Relaxed structures from a DFT study of In on Zn's site at the threading mixed (a+c) dislocation in ZnO (P63mc)

They can include metastable forms and reference structures, such as a clean host or a free molecule. Learned potentials proposed many of the starting structures, and made any amorphous part.

The defect in the perfect supercell (InO336Zn335, charge -1), relaxed in r2SCAN:
672
Lattice="17.7938 -19.6126 0 21.0291 19.6126 0 0 0 10.4225" pbc="T T T"
Zn 16.131 -14.875 0.01
Zn 19.457 -14.875 0.01
Zn 1.653 -1.008 0.01
Zn 37.17 -1.008 0.01
Zn 3.317 1.874 0.01
Zn 35.507 1.873 0.01
O 16.181 -14.944 1.981
O 19.407 -14.944 1.981
O 22.648 -14.942 1.967
O 11.321 -12.141 1.964
O 14.555 -12.138 1.968
O 17.794 -12.137 1.969
O 21.033 -12.137 1.968
O 24.267 -12.139 1.965
O 9.704 -9.339 1.963
O 12.938 -9.336 1.964
O 16.175 -9.335 1.964
O 19.413 -9.335 1.965
O 22.65 -9.335 1.964
O 25.884 -9.338 1.964
O 8.088 -6.539 1.963
O 11.323 -6.536 1.963
O 14.558 -6.534 1.963
O 17.794 -6.534 1.964
O 21.03 -6.534 1.964
O 24.266 -6.535 1.964
O 27.5 -6.537 1.964
O 30.734 -6.54 1.964
O 6.472 -3.738 1.964
O 9.707 -3.735 1.963
O 12.942 -3.734 1.963
O 16.177 -3.733 1.964
O 19.412 -3.733 1.964
O 22.647 -3.733 1.964
O 25.881 -3.734 1.964
O 29.115 -3.737 1.964
O 32.35 -3.739 1.965
O 1.619 -0.93 1.981
O 4.856 -0.936 1.969
O 8.091 -0.934 1.965
O 11.326 -0.933 1.964
O 14.56 -0.932 1.964
O 17.795 -0.932 1.965
O 21.029 -0.932 1.965
O 24.263 -0.932 1.964
O 27.497 -0.933 1.964
O 30.731 -0.935 1.965
O 33.967 -0.936 1.969
O 37.204 -0.93 1.981
O 3.232 1.865 1.981
O 6.476 1.87 1.968
O 9.711 1.869 1.965
O 12.944 1.869 1.964
O 16.178 1.869 1.965
O 19.412 1.869 1.965
O 22.645 1.869 1.965
O 25.878 1.869 1.964
O 29.112 1.869 1.965
O 32.347 1.869 1.968
O 35.591 1.864 1.981
O 8.091 4.671 1.965
O 11.326 4.67 1.964
O 14.56 4.67 1.965
O 17.794 4.67 1.965
O 21.028 4.669 1.965
O 24.262 4.669 1.964
O 27.497 4.67 1.964
O 30.732 4.67 1.965
O 33.969 4.67 1.967
O 9.708 7.472 1.964
O 12.942 7.47 1.964
O 16.177 7.47 1.964
O 19.411 7.47 1.964
O 22.646 7.47 1.964
O 25.88 7.47 1.964
O 29.115 7.47 1.964
O 11.324 10.273 1.964
O 14.558 10.27 1.964
O 17.794 10.27 1.964
O 21.029 10.27 1.964
O 24.264 10.27 1.964
O 27.499 10.27 1.963
O 16.175 13.07 1.965
O 19.411 13.071 1.965
O 22.646 13.071 1.965
O 25.883 13.07 1.964
O 17.792 15.871 1.968
O 21.029 15.875 1.967
O 24.265 15.871 1.968
O 17.794 -17.745 2.054
Zn 14.549 -15.872 2.604
Zn 21.039 -15.871 2.604
Zn 12.936 -13.071 2.595
Zn 16.172 -13.057 2.6
Zn 19.416 -13.057 2.6
Zn 22.652 -13.07 2.596
Zn 11.322 -10.271 2.591
Zn 14.556 -10.264 2.593
Zn 17.794 -10.262 2.593
Zn 21.032 -10.264 2.593
Zn 24.267 -10.27 2.592
Zn 27.5 -10.273 2.592
Zn 9.707 -7.472 2.59
Zn 12.941 -7.467 2.591
Zn 16.176 -7.465 2.591
Zn 19.413 -7.465 2.591
Zn 22.648 -7.466 2.592
Zn 25.882 -7.47 2.591
Zn 29.116 -7.473 2.591
Zn 4.859 -4.677 2.593
Zn 8.092 -4.673 2.591
Zn 11.325 -4.668 2.591
Zn 14.56 -4.666 2.591
Zn 17.794 -4.666 2.591
Zn 21.029 -4.666 2.592
Zn 24.264 -4.667 2.592
Zn 27.497 -4.67 2.591
Zn 30.73 -4.673 2.592
Zn 3.249 -1.881 2.6
Zn 6.48 -1.873 2.593
Zn 9.711 -1.869 2.591
Zn 12.944 -1.867 2.591
Zn 16.178 -1.866 2.592
Zn 19.412 -1.865 2.592
Zn 22.646 -1.866 2.592
Zn 25.879 -1.867 2.592
Zn 29.112 -1.87 2.592
Zn 32.343 -1.874 2.594
Zn 35.574 -1.881 2.6
Zn 4.87 0.929 2.6
Zn 8.098 0.933 2.593
Zn 11.329 0.934 2.592
Zn 14.561 0.935 2.592
Zn 17.795 0.935 2.593
Zn 21.028 0.935 2.593
Zn 24.262 0.935 2.592
Zn 27.494 0.934 2.592
Zn 30.725 0.932 2.593
Zn 33.953 0.928 2.6
Zn 6.477 3.739 2.596
Zn 9.71 3.737 2.592
Zn 12.943 3.737 2.592
Zn 16.177 3.736 2.593
Zn 19.411 3.736 2.593
Zn 22.645 3.736 2.592
Zn 25.879 3.736 2.592
Zn 29.113 3.736 2.592
Zn 32.346 3.738 2.596
Zn 8.092 6.54 2.593
Zn 11.325 6.538 2.592
Zn 14.559 6.537 2.592
Zn 17.794 6.537 2.592
Zn 21.029 6.537 2.592
Zn 24.263 6.537 2.592
Zn 27.497 6.537 2.591
Zn 30.732 6.539 2.592
Zn 12.94 9.338 2.592
Zn 16.176 9.337 2.592
Zn 19.411 9.337 2.592
Zn 22.646 9.337 2.592
Zn 25.881 9.337 2.591
Zn 29.117 9.338 2.591
Zn 14.556 12.137 2.592
Zn 17.793 12.136 2.592
Zn 21.029 12.136 2.592
Zn 24.265 12.136 2.592
Zn 27.502 12.137 2.591
Zn 16.17 14.935 2.593
Zn 19.41 14.935 2.595
Zn 22.647 14.935 2.595
Zn 21.029 17.733 2.604
Zn 17.794 -15.83 2.668
Zn 1.658 0.91 2.668
Zn 37.165 0.91 2.668
O 14.554 -15.874 4.579
O 17.794 -15.877 4.631
O 21.034 -15.874 4.579
O 12.939 -13.073 4.573
O 16.175 -13.068 4.576
O 19.413 -13.067 4.576
O 22.649 -13.072 4.573
O 11.323 -10.272 4.569
O 14.558 -10.267 4.57
O 17.794 -10.266 4.571
O 21.031 -10.266 4.57
O 24.265 -10.271 4.57
O 27.499 -10.273 4.569
O 9.707 -7.472 4.568
O 12.942 -7.467 4.568
O 16.177 -7.466 4.569
O 19.412 -7.465 4.569
O 22.647 -7.466 4.569
O 25.881 -7.47 4.569
O 29.115 -7.473 4.569
O 4.858 -4.674 4.57
O 8.092 -4.671 4.569
O 11.326 -4.668 4.568
O 14.56 -4.666 4.569
O 17.795 -4.665 4.569
O 21.029 -4.666 4.569
O 24.263 -4.667 4.569
O 27.497 -4.67 4.569
O 30.73 -4.672 4.569
O 3.241 -1.873 4.576
O 6.476 -1.871 4.571
O 9.71 -1.868 4.569
O 12.944 -1.866 4.569
O 16.178 -1.865 4.569
O 19.412 -1.865 4.57
O 22.645 -1.866 4.57
O 25.879 -1.867 4.569
O 29.112 -1.869 4.569
O 32.347 -1.871 4.571
O 35.582 -1.873 4.576
O 1.618 0.933 4.631
O 4.86 0.932 4.576
O 8.095 0.933 4.57
O 11.328 0.934 4.569
O 14.561 0.935 4.57
O 17.795 0.935 4.57
O 21.028 0.935 4.57
O 24.262 0.935 4.57
O 27.495 0.934 4.57
O 30.728 0.932 4.571
O 33.963 0.931 4.576
O 37.205 0.933 4.631
O 6.474 3.737 4.573
O 9.709 3.736 4.57
O 12.943 3.736 4.57
O 16.177 3.736 4.57
O 19.411 3.736 4.57
O 22.645 3.736 4.57
O 25.88 3.736 4.57
O 29.114 3.736 4.57
O 32.349 3.736 4.573
O 8.09 6.539 4.57
O 11.324 6.537 4.57
O 14.559 6.537 4.57
O 17.794 6.537 4.57
O 21.028 6.537 4.57
O 24.263 6.537 4.57
O 27.498 6.537 4.569
O 30.734 6.538 4.57
O 12.94 9.338 4.569
O 16.175 9.338 4.57
O 19.411 9.337 4.57
O 22.646 9.338 4.569
O 25.882 9.338 4.569
O 29.118 9.338 4.569
O 14.555 12.138 4.569
O 17.792 12.138 4.57
O 21.029 12.138 4.57
O 24.265 12.138 4.569
O 27.502 12.138 4.569
O 16.171 14.938 4.57
O 19.41 14.939 4.573
O 22.647 14.939 4.573
O 21.029 17.738 4.579
Zn 16.156 -14.925 5.21
Zn 19.432 -14.925 5.21
Zn 22.658 -14.936 5.205
Zn 11.319 -12.137 5.198
Zn 14.552 -12.13 5.199
Zn 17.794 -12.129 5.201
Zn 21.037 -12.13 5.199
Zn 24.27 -12.136 5.198
Zn 9.704 -9.338 5.196
Zn 12.938 -9.333 5.196
Zn 16.175 -9.331 5.197
Zn 19.413 -9.331 5.197
Zn 22.651 -9.332 5.197
Zn 25.884 -9.337 5.197
Zn 8.09 -6.54 5.196
Zn 11.323 -6.535 5.196
Zn 14.559 -6.533 5.196
Zn 17.794 -6.532 5.196
Zn 21.03 -6.532 5.197
Zn 24.266 -6.534 5.197
Zn 27.499 -6.537 5.197
Zn 30.732 -6.54 5.197
Zn 6.476 -3.74 5.197
Zn 9.709 -3.736 5.196
Zn 12.943 -3.734 5.196
Zn 16.177 -3.732 5.197
Zn 19.412 -3.732 5.197
Zn 22.647 -3.733 5.197
Zn 25.881 -3.734 5.197
Zn 29.114 -3.737 5.197
Zn 32.347 -3.741 5.197
Zn 1.623 -0.961 5.21
Zn 37.2 -0.961 5.21
Zn 4.863 -0.94 5.201
Zn 8.095 -0.936 5.197
Zn 11.328 -0.933 5.197
Zn 14.561 -0.932 5.197
Zn 17.795 -0.932 5.198
Zn 21.029 -0.932 5.198
Zn 24.262 -0.932 5.197
Zn 27.495 -0.934 5.197
Zn 30.727 -0.936 5.197
Zn 33.96 -0.94 5.201
Zn 3.261 1.877 5.21
Zn 6.484 1.869 5.199
Zn 9.713 1.869 5.197
Zn 12.945 1.869 5.197
Zn 16.178 1.869 5.198
Zn 19.412 1.869 5.198
Zn 22.645 1.869 5.198
Zn 25.878 1.869 5.197
Zn 29.11 1.868 5.197
Zn 32.339 1.869 5.199
Zn 35.562 1.877 5.21
Zn 8.095 4.672 5.198
Zn 11.327 4.67 5.197
Zn 14.56 4.67 5.198
Zn 17.794 4.67 5.198
Zn 21.028 4.67 5.198
Zn 24.262 4.67 5.198
Zn 27.496 4.67 5.197
Zn 30.728 4.671 5.198
Zn 33.959 4.676 5.205
Zn 9.708 7.473 5.197
Zn 12.942 7.471 5.197
Zn 16.176 7.47 5.198
Zn 19.411 7.47 5.198
Zn 22.646 7.47 5.197
Zn 25.881 7.47 5.197
Zn 29.115 7.471 5.197
Zn 11.323 10.273 5.197
Zn 14.557 10.27 5.197
Zn 17.793 10.269 5.197
Zn 21.029 10.269 5.197
Zn 24.264 10.27 5.197
Zn 27.5 10.27 5.196
Zn 16.173 13.068 5.197
Zn 19.41 13.068 5.198
Zn 22.647 13.068 5.198
Zn 25.884 13.068 5.196
Zn 17.788 15.864 5.199
Zn 21.029 15.863 5.205
Zn 24.27 15.864 5.199
Zn 17.794 -17.745 5.255
O 16.158 -14.927 7.189
O 19.43 -14.926 7.189
O 22.654 -14.938 7.184
O 11.319 -12.138 7.176
O 14.55 -12.13 7.176
O 17.794 -12.133 7.179
O 21.038 -12.13 7.177
O 24.27 -12.137 7.176
O 9.704 -9.339 7.174
O 12.936 -9.333 7.174
O 16.175 -9.333 7.175
O 19.413 -9.332 7.175
O 22.652 -9.332 7.174
O 25.885 -9.337 7.175
O 8.089 -6.54 7.174
O 11.322 -6.535 7.173
O 14.558 -6.533 7.174
O 17.794 -6.532 7.174
O 21.031 -6.533 7.175
O 24.267 -6.533 7.175
O 27.5 -6.537 7.175
O 30.733 -6.541 7.175
O 6.474 -3.74 7.175
O 9.708 -3.736 7.174
O 12.942 -3.733 7.174
O 16.177 -3.732 7.175
O 19.412 -3.732 7.175
O 22.647 -3.733 7.175
O 25.881 -3.734 7.175
O 29.114 -3.737 7.175
O 32.348 -3.741 7.175
O 1.623 -0.958 7.189
O 37.2 -0.959 7.189
O 4.859 -0.938 7.179
O 8.094 -0.934 7.175
O 11.327 -0.933 7.175
O 14.561 -0.932 7.175
O 17.795 -0.932 7.176
O 21.029 -0.932 7.176
O 24.262 -0.932 7.175
O 27.496 -0.934 7.175
O 30.729 -0.936 7.175
O 33.963 -0.938 7.18
O 3.259 1.876 7.189
O 6.484 1.87 7.177
O 9.714 1.87 7.175
O 12.946 1.869 7.175
O 16.178 1.869 7.176
O 19.412 1.869 7.176
O 22.645 1.869 7.176
O 25.877 1.869 7.175
O 29.109 1.869 7.175
O 32.339 1.869 7.177
O 35.564 1.875 7.189
O 8.094 4.672 7.177
O 11.327 4.671 7.175
O 14.561 4.67 7.176
O 17.794 4.669 7.176
O 21.028 4.669 7.176
O 24.262 4.669 7.175
O 27.495 4.67 7.175
O 30.729 4.671 7.176
O 33.963 4.673 7.184
O 9.709 7.473 7.175
O 12.942 7.47 7.175
O 16.177 7.469 7.175
O 19.411 7.469 7.176
O 22.645 7.469 7.175
O 25.88 7.47 7.175
O 29.114 7.471 7.175
O 11.324 10.272 7.175
O 14.558 10.269 7.175
O 17.793 10.269 7.175
O 21.028 10.269 7.175
O 24.264 10.269 7.175
O 27.499 10.269 7.174
O 16.173 13.066 7.175
O 19.41 13.068 7.176
O 22.647 13.068 7.176
O 25.884 13.067 7.174
O 17.789 15.863 7.177
O 21.029 15.868 7.184
O 24.269 15.864 7.177
O 17.794 -17.745 7.268
Zn 14.544 -15.869 7.817
Zn 21.044 -15.868 7.817
Zn 17.794 -15.824 7.754
Zn 12.935 -13.067 7.804
Zn 22.654 -13.066 7.805
Zn 16.169 -13.048 7.805
Zn 19.419 -13.047 7.805
Zn 11.321 -10.269 7.802
Zn 14.555 -10.259 7.802
Zn 17.794 -10.258 7.803
Zn 21.034 -10.259 7.802
Zn 24.268 -10.268 7.803
Zn 27.501 -10.272 7.803
Zn 9.707 -7.471 7.801
Zn 12.94 -7.465 7.801
Zn 16.176 -7.463 7.802
Zn 19.413 -7.463 7.802
Zn 22.649 -7.464 7.802
Zn 25.882 -7.469 7.803
Zn 29.115 -7.473 7.802
Zn 4.862 -4.681 7.802
Zn 8.094 -4.673 7.802
Zn 11.326 -4.668 7.802
Zn 14.56 -4.666 7.802
Zn 17.795 -4.665 7.803
Zn 21.029 -4.665 7.803
Zn 24.264 -4.666 7.803
Zn 27.496 -4.67 7.803
Zn 30.729 -4.674 7.802
Zn 3.255 -1.889 7.805
Zn 6.483 -1.875 7.803
Zn 9.713 -1.869 7.802
Zn 12.945 -1.867 7.802
Zn 16.178 -1.865 7.803
Zn 19.412 -1.865 7.803
Zn 22.645 -1.866 7.803
Zn 25.878 -1.867 7.803
Zn 29.11 -1.871 7.803
Zn 32.34 -1.875 7.803
Zn 35.568 -1.889 7.805
Zn 1.664 0.907 7.754
Zn 4.881 0.927 7.805
Zn 8.103 0.932 7.802
Zn 11.331 0.934 7.803
Zn 14.562 0.935 7.803
Zn 17.795 0.935 7.804
Zn 21.028 0.935 7.804
Zn 24.261 0.934 7.803
Zn 27.492 0.933 7.803
Zn 30.72 0.931 7.803
Zn 33.943 0.926 7.805
Zn 37.16 0.907 7.754
Zn 6.482 3.738 7.805
Zn 9.712 3.737 7.803
Zn 12.944 3.736 7.803
Zn 16.178 3.736 7.804
Zn 19.411 3.736 7.804
Zn 22.645 3.736 7.803
Zn 25.878 3.736 7.803
Zn 29.111 3.736 7.803
Zn 32.342 3.737 7.805
Zn 8.093 6.541 7.803
Zn 11.325 6.538 7.803
Zn 14.559 6.537 7.803
Zn 17.794 6.536 7.803
Zn 21.028 6.536 7.803
Zn 24.263 6.536 7.803
Zn 27.497 6.537 7.802
Zn 30.731 6.539 7.803
Zn 12.94 9.337 7.803
Zn 16.175 9.336 7.803
Zn 19.411 9.336 7.803
Zn 22.646 9.336 7.803
Zn 25.882 9.337 7.802
Zn 29.117 9.338 7.802
Zn 14.554 12.135 7.802
Zn 17.791 12.135 7.803
Zn 21.029 12.134 7.803
Zn 24.266 12.135 7.802
Zn 27.503 12.136 7.802
Zn 16.166 14.931 7.802
Zn 19.407 14.931 7.804
Zn 22.65 14.932 7.804
Zn 21.029 17.727 7.817
O 14.563 -15.88 9.8
O 21.025 -15.879 9.8
O 17.794 -15.78 9.769
O 12.941 -13.072 9.784
O 22.648 -13.071 9.784
O 16.171 -13.04 9.784
O 19.418 -13.04 9.784
O 11.323 -10.272 9.78
O 14.556 -10.257 9.78
O 17.794 -10.255 9.781
O 21.033 -10.256 9.78
O 24.265 -10.27 9.781
O 27.499 -10.274 9.781
O 9.709 -7.473 9.779
O 12.941 -7.464 9.779
O 16.177 -7.461 9.78
O 19.413 -7.461 9.78
O 22.648 -7.463 9.78
O 25.881 -7.47 9.78
O 29.114 -7.474 9.78
O 4.865 -4.682 9.78
O 8.096 -4.674 9.78
O 11.327 -4.668 9.779
O 14.561 -4.665 9.78
O 17.795 -4.663 9.78
O 21.029 -4.664 9.78
O 24.263 -4.666 9.78
O 27.495 -4.671 9.78
O 30.727 -4.675 9.78
O 3.262 -1.891 9.784
O 6.486 -1.876 9.781
O 9.714 -1.87 9.78
O 12.946 -1.866 9.78
O 16.178 -1.865 9.781
O 19.412 -1.864 9.781
O 22.645 -1.865 9.781
O 25.877 -1.867 9.781
O 29.108 -1.871 9.78
O 32.337 -1.877 9.781
O 35.561 -1.891 9.785
O 1.702 0.885 9.769
O 4.886 0.922 9.785
O 8.105 0.93 9.78
O 11.332 0.934 9.78
O 14.563 0.935 9.781
O 17.795 0.936 9.781
O 21.028 0.936 9.782
O 24.26 0.935 9.781
O 27.491 0.933 9.781
O 30.718 0.929 9.781
O 33.937 0.921 9.785
O 37.122 0.885 9.769
O 6.474 3.735 9.784
O 9.709 3.736 9.782
O 12.943 3.737 9.781
O 16.177 3.736 9.782
O 19.411 3.736 9.782
O 22.645 3.736 9.782
O 25.879 3.736 9.781
O 29.113 3.736 9.781
O 32.349 3.734 9.784
O 8.089 6.539 9.782
O 11.324 6.537 9.781
O 14.559 6.537 9.781
O 17.794 6.537 9.781
O 21.028 6.537 9.781
O 24.263 6.537 9.781
O 27.498 6.537 9.78
O 30.734 6.537 9.781
O 12.939 9.337 9.781
O 16.175 9.337 9.781
O 19.411 9.337 9.781
O 22.646 9.337 9.781
O 25.882 9.337 9.78
O 29.118 9.337 9.78
O 14.553 12.135 9.78
O 17.792 12.137 9.781
O 21.029 12.138 9.781
O 24.265 12.137 9.781
O 27.504 12.135 9.779
O 16.164 14.93 9.78
O 19.409 14.939 9.784
O 22.649 14.94 9.784
O 21.029 17.749 9.8
In 17.794 -17.745 10.397
Zn 22.662 -14.934 10.413
Zn 11.318 -12.137 10.409
Zn 14.542 -12.115 10.413
Zn 17.794 -12.113 10.415
Zn 21.046 -12.114 10.413
Zn 24.271 -12.136 10.41
Zn 9.704 -9.339 10.408
Zn 12.934 -9.329 10.409
Zn 16.174 -9.325 10.409
Zn 19.415 -9.325 10.409
Zn 22.654 -9.327 10.409
Zn 25.884 -9.337 10.408
Zn 8.091 -6.541 10.408
Zn 11.322 -6.534 10.408
Zn 14.558 -6.531 10.408
Zn 17.794 -6.529 10.408
Zn 21.031 -6.53 10.408
Zn 24.267 -6.532 10.409
Zn 27.498 -6.538 10.408
Zn 30.731 -6.543 10.408
Zn 6.48 -3.744 10.409
Zn 9.71 -3.737 10.408
Zn 12.943 -3.733 10.408
Zn 16.177 -3.731 10.408
Zn 19.412 -3.731 10.409
Zn 22.647 -3.732 10.409
Zn 25.88 -3.734 10.409
Zn 29.112 -3.739 10.408
Zn 32.342 -3.745 10.409
Zn 4.876 -0.948 10.415
Zn 8.101 -0.937 10.409
Zn 11.33 -0.933 10.408
Zn 14.562 -0.932 10.409
Zn 17.795 -0.931 10.409
Zn 21.029 -0.931 10.409
Zn 24.262 -0.932 10.409
Zn 27.493 -0.934 10.409
Zn 30.722 -0.938 10.41
Zn 33.946 -0.948 10.415
Zn 6.502 1.87 10.413
Zn 9.72 1.87 10.41
Zn 12.947 1.869 10.409
Zn 16.179 1.869 10.409
Zn 19.412 1.869 10.41
Zn 22.644 1.869 10.41
Zn 25.876 1.869 10.409
Zn 29.103 1.869 10.41
Zn 32.321 1.869 10.413
Zn 8.096 4.673 10.41
Zn 11.327 4.671 10.409
Zn 14.561 4.67 10.409
Zn 17.794 4.67 10.409
Zn 21.028 4.67 10.409
Zn 24.262 4.67 10.409
Zn 27.495 4.67 10.409
Zn 30.727 4.672 10.409
Zn 33.955 4.678 10.413
Zn 9.709 7.473 10.409
Zn 12.942 7.47 10.409
Zn 16.177 7.47 10.409
Zn 19.411 7.47 10.409
Zn 22.646 7.47 10.409
Zn 25.88 7.47 10.408
Zn 29.115 7.471 10.408
Zn 11.323 10.272 10.408
Zn 14.557 10.268 10.409
Zn 17.793 10.268 10.409
Zn 21.029 10.269 10.409
Zn 24.264 10.269 10.408
Zn 27.5 10.268 10.408
Zn 16.17 13.062 10.409
Zn 19.41 13.066 10.409
Zn 22.647 13.066 10.409
Zn 25.887 13.062 10.409
Zn 17.779 15.848 10.413
Zn 24.278 15.848 10.413
Zn 21.029 15.859 10.413
